Relaxed crystal structures

SrNiF6 (R-3m), relaxed in r2SCAN+U:
{"group": "R-3m", "cell": {"a": 7.105, "c": 6.626}, "sites": [["Ni", "3a", 0, 0, 0], ["Sr", "3b", 0, 0, 0.5], ["F", "18h", 0.115, -0.115, 0.1614]]}

Li2NiF6 (P-31m), relaxed in r2SCAN+U:
{"group": "P-31m", "cell": {"a": 4.774, "c": 4.294}, "sites": [["Ni", "1a", 0, 0, 0], ["Li", "2d", "1/3", "2/3", 0.5], ["F", "6k", 0.3064, 0, 0.2371]]}

Li2NiF6 (P312), relaxed in r2SCAN+U:
{"group": "P312", "cell": {"a": 4.841, "c": 4.435}, "sites": [["Li", "1a", 0, 0, 0], ["Li", "1d", "1/3", "2/3", 0.5], ["Ni", "1f", "2/3", "1/3", 0.5], ["F", "6l", 0.3658, 0.0283, 0.2729]]}

NaLiNiF6 (P312), relaxed in r2SCAN+U:
{"group": "P312", "cell": {"a": 4.964, "c": 4.871}, "sites": [["Na", "1a", 0, 0, 0], ["Li", "1d", "1/3", "2/3", 0.5], ["Ni", "1f", "2/3", "1/3", 0.5], ["F", "6l", 0.3788, 0.0327, 0.2925]]}

BeNiF6 (R-3), relaxed in r2SCAN+U:
{"group": "R-3", "cell": {"a": 4.579, "c": 12.148}, "sites": [["Be", "3a", 0, 0, 0], ["Ni", "3b", 0, 0, 0.5], ["F", "18f", 0.0398, 0.336, 0.5846]]}

He2MgNiF6 (R-3), relaxed in r2SCAN+U:
{"group": "R-3", "cell": {"a": 5.313, "c": 13.005}, "sites": [["Mg", "3a", 0, 0, 0], ["Ni", "3b", 0, 0, 0.5], ["He", "6c", 0, 0, 0.2499], ["F", "18f", 0.1432, 0.3138, 0.5786]]}

MgNiF6 (P312), relaxed in r2SCAN+U:
{"group": "P312", "cell": {"a": 4.691, "c": 4.44}, "sites": [["Mg", "1a", 0, 0, 0], ["Ni", "1f", "2/3", "1/3", 0.5], ["F", "6l", 0.3582, 0.0257, 0.2671]]}

NiF4 (I41md), relaxed in r2SCAN+U:
{"group": "I4_1md", "cell": {"a": 6.12, "c": 5.71}, "sites": [["Ni", "4a", 0, 0, 0], ["F", "8b", 0, 0.201, 0.7949], ["F", "8b", 0, 0.2049, 0.2529]]}

KLiNiF6 (F-43m), relaxed in r2SCAN+U:
{"group": "F-43m", "cell": {"a": 7.701}, "sites": [["Ni", "4a", 0, 0, 0], ["Li", "4b", 0.5, 0.5, 0.5], ["K", "4c", 0.25, 0.25, 0.25], ["F", "24f", 0.2312, 0, 0]]}

ZnNiF6 (P312), relaxed in r2SCAN+U:
{"group": "P312", "cell": {"a": 4.706, "c": 4.448}, "sites": [["Zn", "1a", 0, 0, 0], ["Ni", "1f", "2/3", "1/3", 0.5], ["F", "6l", 0.3581, 0.025, 0.2668]]}

BaNiF6 (R-3m), relaxed in r2SCAN+U:
{"group": "R-3m", "cell": {"a": 7.32, "c": 6.965}, "sites": [["Ni", "3a", 0, 0, 0], ["Ba", "3b", 0, 0, 0.5], ["F", "18h", 0.1126, -0.1126, 0.1518]]}

CdNiF6 (P312), relaxed in r2SCAN+U:
{"group": "P312", "cell": {"a": 4.937, "c": 4.717}, "sites": [["Cd", "1a", 0, 0, 0], ["Ni", "1f", "2/3", "1/3", 0.5], ["F", "6l", 0.3772, 0.0363, 0.2813]]}
